Relaxed structures: I41md TaP(101) on Pmc21 ScAlN2(100) [wurtzite (11-20)]

3 cells of TaP(101) on 2 of ScAlN2(100), with [13-1] along [01-1]; the film is strained by +0.1% and −0.9% in the plane and +0.5% along its normal. The learned potential PET-MAD placed the film on the substrate, for up to three pairs of terminations. DFT then relaxed up to 6 Å on each side of the interface, with the rest of the substrate held and the rest of the film rigid, and the same atoms of each slab alone.

The interface (24 Al, 48 N, 24 P, 24 Sc and 24 Ta atoms), relaxed in r2SCAN+rVV10:
144
Lattice="4.9339 5.9155 0 -4.9339 5.9155 0 0 0 44.8" pbc="T T F"
Sc -0.033 4.91 6.573
Sc -2.5 6.927 6.572
Sc 2.434 6.927 6.572
Sc -0.033 10.825 6.573
N -0.392 0.983 6.707
N -2.856 4.938 6.707
N 2.078 4.938 6.707
N -0.392 6.899 6.707
N -0.512 3.794 8.21
N -2.982 8.04 8.209
N 1.951 8.04 8.209
N -0.512 9.71 8.21
Al 0.052 1.985 8.252
Al -2.413 3.933 8.251
Al 2.521 3.933 8.251
Al 0.052 7.901 8.252
N -0.313 1.086 9.938
N -2.78 4.832 9.938
N 2.154 4.832 9.938
Sc -0.01 4.878 9.914
Sc -2.48 6.955 9.912
N -0.313 7.002 9.938
Sc 2.454 6.955 9.912
Sc -0.01 10.793 9.914
Al 0.092 2.013 11.576
N -0.497 3.784 11.576
Al -2.375 3.903 11.576
Al 2.559 3.903 11.576
Al 0.092 7.928 11.576
N -2.964 8.047 11.576
N 1.97 8.047 11.576
N -0.497 9.7 11.576
N -0.308 1.085 13.237
N -2.775 4.83 13.237
N 2.159 4.83 13.237
Sc -0.003 4.878 13.237
Sc -2.47 6.953 13.237
N -0.308 7.001 13.237
Sc 2.464 6.953 13.237
Sc -0.003 10.793 13.237
Al 0.092 2.013 14.898
N -0.497 3.784 14.898
Al -2.375 3.903 14.898
Al 2.559 3.903 14.898
Al 0.092 7.928 14.898
N -2.964 8.047 14.898
N 1.97 8.047 14.898
N -0.497 9.7 14.898
N -0.308 1.085 16.559
N -2.775 4.83 16.559
N 2.159 4.83 16.559
Sc -0.003 4.878 16.559
Sc -2.47 6.953 16.559
N -0.308 7.001 16.559
Sc 2.464 6.953 16.559
Sc -0.003 10.793 16.559
Al 0.092 2.013 18.22
N -0.497 3.784 18.22
Al -2.375 3.903 18.22
Al 2.559 3.903 18.22
Al 0.092 7.928 18.22
N -2.964 8.047 18.22
N 1.97 8.047 18.22
N -0.497 9.7 18.22
N -0.308 1.085 19.88
N -2.775 4.83 19.88
N 2.159 4.83 19.88
Sc -0.003 4.878 19.88
Sc -2.47 6.953 19.88
N -0.308 7.001 19.88
Sc 2.464 6.953 19.88
Sc -0.003 10.793 19.88
N 1.946 8.115 21.441
Al 0.097 2 21.501
Al 2.558 3.841 21.532
Al 0.08 7.938 21.452
Al -2.394 3.96 21.582
N -2.944 7.978 21.615
N -0.494 9.712 21.591
N -0.484 3.805 21.657
N -0.51 0.945 22.929
Sc 2.35 6.796 22.927
N -0.166 6.789 22.95
N 2.193 4.742 23.19
N -2.883 4.914 23.233
Sc 0.057 4.762 23.399
Sc -0.196 10.748 23.363
Sc -2.539 7.066 23.459
Al 0.387 7.719 24.435
Al -0.715 2.013 24.473
N 2.225 8.143 24.533
N 1.055 2.576 24.605
N -0.884 8.94 24.8
Al 2.395 3.868 24.877
Al -2.611 4.163 24.935
N -0.997 3.577 25.855
P 4.069 6.103 26.112
P 0.692 6.236 26.23
P -2.522 6.326 26.247
Ta 0.738 2.358 26.716
Ta 2.404 8.143 26.804
Ta -0.956 8.226 26.781
Ta -0.908 4.869 27.577
Ta 2.385 4.95 27.573
Ta 0.792 10.852 27.56
P -2.572 8.587 28.632
P 0.741 8.579 28.614
P -0.892 2.608 28.653
P -2.534 5.392 29.432
P 0.718 5.397 29.429
P 4.038 5.382 29.416
Ta 0.744 1.278 29.984
Ta -0.91 7.227 29.98
Ta 2.383 7.2 29.975
Ta -0.903 4.012 30.772
Ta 2.383 4.023 30.758
Ta 0.748 9.93 30.756
P -0.904 1.731 31.844
P -2.549 7.646 31.844
P 0.74 7.646 31.844
P -2.548 4.454 32.644
P 0.741 4.454 32.644
P -0.904 10.369 32.644
Ta -4.192 6.269 33.158
Ta -0.903 6.269 33.158
Ta 2.386 6.269 33.158
Ta -0.903 3.092 33.976
Ta 2.386 3.092 33.976
Ta 0.742 9.008 33.976
P -2.549 6.699 34.984
P 0.741 6.699 34.984
P 4.03 6.699 34.984
P -2.548 3.525 35.904
P 0.742 3.525 35.904
P -0.903 9.441 35.904
Ta -4.192 5.392 36.394
Ta -0.903 5.392 36.394
Ta 2.386 5.392 36.394
Ta -0.903 2.033 37.017
Ta -2.547 7.948 37.017
Ta 0.742 7.948 37.017
P -2.555 5.905 38.255
P 0.734 5.905 38.255
P 4.023 5.905 38.255

The strained slab of I41md TaP(101) alone (24 P and 24 Ta atoms), relaxed in r2SCAN+rVV10:
48
Lattice="4.9339 5.9155 0 -4.9339 5.9155 0 0 0 25.6" pbc="T T F"
P -2.57 6.306 6.793
P 0.719 6.306 6.793
P 4.009 6.306 6.793
Ta 0.719 2.118 7.447
Ta -0.925 8.034 7.447
Ta 2.364 8.033 7.448
Ta -0.925 4.959 8.123
Ta 2.364 4.959 8.123
Ta 0.719 10.874 8.123
P -0.925 2.686 9.188
P -2.57 8.601 9.188
P 0.719 8.601 9.188
P -2.57 5.383 9.983
P 0.72 5.383 9.983
P 4.009 5.383 9.983
Ta 0.719 1.298 10.509
Ta -0.925 7.213 10.509
Ta 2.364 7.213 10.509
Ta -0.925 4.008 11.314
Ta 2.364 4.008 11.314
Ta 0.72 9.924 11.314
P -0.926 1.724 12.394
P -2.57 7.639 12.394
P 0.719 7.639 12.394
P -2.57 4.446 13.193
P 0.719 4.446 13.193
P -0.925 10.362 13.193
Ta -4.214 6.261 13.707
Ta -0.924 6.261 13.707
Ta 2.365 6.261 13.707
Ta -0.924 3.085 14.526
Ta 2.365 3.085 14.526
Ta 0.72 9.001 14.526
P -2.57 6.692 15.534
P 0.719 6.692 15.534
P 4.008 6.692 15.534
P -2.569 3.518 16.454
P 0.72 3.518 16.454
P -0.925 9.433 16.454
Ta -4.213 5.385 16.944
Ta -0.924 5.385 16.944
Ta 2.365 5.385 16.944
Ta -0.924 2.025 17.567
Ta -2.569 7.941 17.567
Ta 0.72 7.941 17.567
P -2.577 5.898 18.805
P 0.712 5.898 18.805
P 4.001 5.898 18.805

The interface (24 Al, 48 N, 24 P, 24 Sc and 24 Ta atoms), relaxed in r2SCAN+rVV10:
144
Lattice="4.9339 5.9155 0 -4.9339 5.9155 0 0 0 46.08" pbc="T T F"
N -0.549 3.836 6.954
N -3.016 7.997 6.954
N 1.918 7.997 6.954
N -0.549 9.751 6.954
Al 0.166 2.229 7.263
Al -2.301 3.689 7.263
Al 2.633 3.689 7.263
Al 0.166 8.144 7.263
Sc -0.011 4.914 8.572
Sc -2.479 6.919 8.571
Sc 2.455 6.919 8.571
Sc -0.011 10.83 8.572
N -0.335 1.103 8.658
N -2.802 4.816 8.658
N 2.132 4.816 8.658
N -0.335 7.018 8.658
Al 0.088 2.025 10.313
N -0.497 3.802 10.26
Al -2.38 3.891 10.312
Al 2.554 3.891 10.312
Al 0.088 7.941 10.313
N -2.963 8.029 10.261
N 1.971 8.029 10.261
N -0.497 9.717 10.26
N -0.308 1.085 11.94
N -2.775 4.83 11.94
N 2.159 4.83 11.94
Sc -0.003 4.878 11.94
Sc -2.47 6.953 11.94
N -0.308 7.001 11.94
Sc 2.464 6.953 11.94
Sc -0.003 10.793 11.94
Al 0.092 2.013 13.601
N -0.497 3.784 13.601
Al -2.375 3.903 13.601
Al 2.559 3.903 13.601
Al 0.092 7.928 13.601
N -2.964 8.047 13.601
N 1.97 8.047 13.601
N -0.497 9.7 13.601
N -0.308 1.085 15.261
N -2.775 4.83 15.261
N 2.159 4.83 15.261
Sc -0.003 4.878 15.261
Sc -2.47 6.953 15.261
N -0.308 7.001 15.261
Sc 2.464 6.953 15.261
Sc -0.003 10.793 15.261
Al 0.092 2.013 16.922
N -0.497 3.784 16.922
Al -2.375 3.903 16.922
Al 2.559 3.903 16.922
Al 0.092 7.928 16.922
N -2.964 8.047 16.922
N 1.97 8.047 16.922
N -0.497 9.7 16.922
N -0.308 1.085 18.583
N -2.775 4.83 18.583
N 2.159 4.83 18.583
Sc -0.003 4.878 18.583
Sc -2.47 6.953 18.583
N -0.308 7.001 18.583
Sc 2.464 6.953 18.583
Sc -0.003 10.793 18.583
Al 0.092 2.013 20.244
N -0.497 3.784 20.244
Al -2.375 3.903 20.244
Al 2.559 3.903 20.244
Al 0.092 7.928 20.244
N -2.964 8.047 20.244
N 1.97 8.047 20.244
N -0.497 9.7 20.244
N -0.375 0.956 21.725
N -0.289 6.906 21.734
Sc -2.434 6.864 21.857
Sc 2.417 6.852 21.854
N -2.821 4.729 21.992
N 2.145 4.744 21.99
Sc -0.051 4.804 21.999
Sc -0.072 10.71 22.019
Al 0.064 1.76 23.367
N -0.576 3.474 23.526
Al -2.416 3.632 23.523
Al 0.042 7.665 23.456
N -3.045 7.92 23.493
Al 2.509 3.725 23.591
N 1.924 7.784 23.651
N -0.544 9.426 23.66
N -0.727 6.346 24.444
N -0.225 0.418 24.651
Sc -2.622 6.641 25.036
Sc -0.302 4.601 25.169
Sc 2.719 6.668 25.224
Sc 0.06 10.414 25.323
N -2.621 4.454 25.449
N 1.936 4.611 25.378
P 1.196 7.865 27.107
P -0.421 2.331 27.171
P -2.021 7.92 27.203
Ta 1.739 4.167 27.303
Ta -2.375 4.019 27.413
Ta -0.36 9.632 28.042
Ta -0.394 6.624 28.547
Ta -3.731 6.718 28.515
Ta 2.957 6.71 28.504
P -0.369 4.335 29.415
P -3.611 4.443 29.608
P 2.857 4.441 29.608
P -0.387 1.189 30.399
P -2.054 7.116 30.364
P 1.278 7.118 30.356
Ta -2.008 3.03 30.897
Ta 1.236 3.03 30.895
Ta -0.386 8.947 30.899
Ta -3.663 5.744 31.716
Ta -0.384 5.736 31.674
Ta 2.892 5.744 31.713
P -0.386 3.458 32.777
P -2.03 9.373 32.777
P 1.259 9.373 32.777
P -2.03 6.181 33.577
P 1.259 6.181 33.577
P 4.549 6.181 33.577
Ta 1.26 2.08 34.091
Ta -0.384 7.996 34.091
Ta 2.905 7.995 34.091
Ta -3.674 4.819 34.909
Ta -0.384 4.819 34.909
Ta 2.905 4.819 34.909
P -0.385 2.511 35.918
P -2.03 8.426 35.918
P 1.259 8.426 35.918
P -2.029 5.252 36.837
P 1.26 5.252 36.837
P -0.385 11.168 36.837
Ta -3.673 7.119 37.327
Ta -0.384 7.119 37.327
Ta 2.905 7.119 37.327
Ta -0.384 3.759 37.951
Ta 2.905 3.759 37.951
Ta 1.26 9.675 37.951
P -0.392 1.716 39.188
P -2.037 7.632 39.188
P 1.252 7.632 39.188

The interface (24 Al, 48 N, 24 P, 24 Sc and 24 Ta atoms), relaxed in r2SCAN+rVV10:
144
Lattice="4.9339 5.9155 0 -4.9339 5.9155 0 0 0 44.8" pbc="T T F"
Sc -0.033 4.91 6.755
Sc -2.5 6.927 6.754
Sc 2.434 6.927 6.754
Sc -0.033 10.825 6.755
N -0.392 0.983 6.889
N -2.856 4.938 6.889
N 2.078 4.938 6.889
N -0.392 6.899 6.889
Al 0.052 1.985 8.434
N -0.512 3.794 8.392
Al -2.413 3.933 8.433
Al 2.521 3.933 8.433
Al 0.052 7.901 8.434
N -2.982 8.04 8.392
N 1.951 8.04 8.392
N -0.512 9.71 8.392
N -0.313 1.086 10.12
N -2.78 4.832 10.121
N 2.154 4.832 10.121
Sc -0.01 4.878 10.096
Sc -2.48 6.955 10.094
N -0.313 7.002 10.12
Sc 2.454 6.955 10.094
Sc -0.01 10.793 10.096
Al 0.092 2.013 11.758
N -0.497 3.784 11.758
Al -2.375 3.903 11.758
Al 2.559 3.903 11.758
Al 0.092 7.928 11.758
N -2.964 8.047 11.758
N 1.97 8.047 11.758
N -0.497 9.7 11.758
N -0.308 1.085 13.419
N -2.775 4.83 13.419
N 2.159 4.83 13.419
Sc -0.003 4.878 13.419
Sc -2.47 6.953 13.419
N -0.308 7.001 13.419
Sc 2.464 6.953 13.419
Sc -0.003 10.793 13.419
Al 0.092 2.013 15.08
N -0.497 3.784 15.08
Al -2.375 3.903 15.08
Al 2.559 3.903 15.08
Al 0.092 7.928 15.08
N -2.964 8.047 15.08
N 1.97 8.047 15.08
N -0.497 9.7 15.08
N -0.308 1.085 16.741
N -2.775 4.83 16.741
N 2.159 4.83 16.741
Sc -0.003 4.878 16.741
Sc -2.47 6.953 16.741
N -0.308 7.001 16.741
Sc 2.464 6.953 16.741
Sc -0.003 10.793 16.741
Al 0.092 2.013 18.402
N -0.497 3.784 18.402
Al -2.375 3.903 18.402
Al 2.559 3.903 18.402
Al 0.092 7.928 18.402
N -2.964 8.047 18.402
N 1.97 8.047 18.402
N -0.497 9.7 18.402
N -0.308 1.085 20.062
N -2.775 4.83 20.062
N 2.159 4.83 20.062
Sc -0.003 4.878 20.062
Sc -2.47 6.953 20.062
N -0.308 7.001 20.062
Sc 2.464 6.953 20.062
Sc -0.003 10.793 20.062
Al 0.095 2.021 21.66
N -0.515 3.782 21.669
Al -2.397 3.876 21.724
Al 2.595 3.905 21.72
Al 0.086 7.943 21.721
N -2.956 8.058 21.724
N 1.976 7.996 21.779
N -0.464 9.73 21.783
N -0.259 0.991 23.24
Sc 0.038 4.935 23.288
Sc -2.516 6.848 23.324
N -0.415 7.05 23.348
N -2.865 4.771 23.394
N 2.224 4.849 23.41
Sc 2.507 6.958 23.464
Sc -0.062 10.747 23.548
N -0.471 3.698 24.639
Al 0.162 2.051 24.723
Al -2.242 3.824 24.944
Al -0.185 7.91 25.002
N -2.886 7.99 25.02
Al 2.361 3.94 25.084
N 1.74 8.073 25.085
N -0.673 9.736 25.405
P -2.324 7.388 26.578
P -0.491 1.296 26.715
P 1.488 7.444 26.673
P 1.213 4.225 27.221
P -0.464 10.008 27.166
P -2.099 4.213 27.298
Ta -0.431 6.085 27.778
Ta -3.752 5.944 27.973
Ta 2.855 5.926 27.99
Ta -0.433 2.857 28.643
Ta -2.095 8.762 28.648
Ta 1.168 8.786 28.672
P -2.059 6.51 29.73
P 1.159 6.515 29.734
P -0.444 0.61 29.764
P -2.086 3.318 30.511
P 1.195 3.323 30.513
P -0.461 9.254 30.534
Ta -3.729 5.141 31.058
Ta -0.448 5.134 31.054
Ta 2.829 5.146 31.064
Ta -0.45 1.957 31.859
Ta -2.095 7.873 31.859
Ta 1.194 7.873 31.859
P -2.095 5.576 32.927
P 1.194 5.576 32.927
P 4.484 5.576 32.927
P 1.194 2.326 33.734
P -0.45 8.242 33.734
P 2.839 8.242 33.734
Ta -0.449 4.164 34.196
Ta 2.84 4.164 34.196
Ta 1.196 10.08 34.196
Ta -0.449 0.995 35.098
Ta -2.094 6.911 35.098
Ta 1.195 6.911 35.098
P -2.094 4.577 35.993
P 1.195 4.577 35.993
P -0.449 10.493 35.993
P -3.739 7.34 37.097
P -0.45 7.34 37.097
P 2.839 7.34 37.097
Ta -0.45 3.369 37.392
Ta -2.095 9.285 37.392
Ta 1.194 9.285 37.392
Ta -2.098 5.679 38.064
Ta 1.192 5.679 38.064
Ta 4.481 5.679 38.064

The strained slab of I41md TaP(101) alone (24 P and 24 Ta atoms), relaxed in r2SCAN+rVV10:
48
Lattice="4.9339 5.9155 0 -4.9339 5.9155 0 0 0 25.6" pbc="T T F"
P -0.449 1.64 7.045
P -2.093 7.556 7.045
P 1.196 7.556 7.045
P -2.093 4.294 7.787
P 1.196 4.294 7.787
P -0.449 10.21 7.787
Ta -3.738 6.132 8.327
Ta -0.449 6.132 8.327
Ta 2.841 6.132 8.327
Ta -0.449 2.931 9.091
Ta -2.093 8.846 9.091
Ta 1.196 8.846 9.091
P -0.449 0.65 10.207
P -2.093 6.566 10.207
P 1.196 6.566 10.207
P -2.093 3.355 11.008
P 1.196 3.355 11.008
P -0.449 9.27 11.008
Ta -3.738 5.183 11.554
Ta -0.449 5.183 11.554
Ta 2.841 5.183 11.554
Ta -0.449 1.994 12.353
Ta -2.094 7.909 12.353
Ta 1.196 7.909 12.353
P -2.093 5.612 13.422
P 1.196 5.612 13.422
P 4.485 5.612 13.422
P 1.196 2.363 14.228
P -0.449 8.278 14.228
P 2.84 8.278 14.228
Ta -0.447 4.2 14.691
Ta 2.842 4.2 14.691
Ta 1.197 10.116 14.691
Ta -0.448 1.031 15.593
Ta -2.092 6.947 15.593
Ta 1.197 6.947 15.593
P -2.092 4.613 16.487
P 1.197 4.613 16.487
P -0.448 10.529 16.487
P 1.196 1.461 17.592
P -0.448 7.377 17.592
P 2.841 7.377 17.592
Ta -0.449 3.405 17.887
Ta 2.841 3.405 17.887
Ta 1.196 9.321 17.887
Ta -2.096 5.715 18.558
Ta 1.193 5.715 18.558
Ta 4.482 5.715 18.558
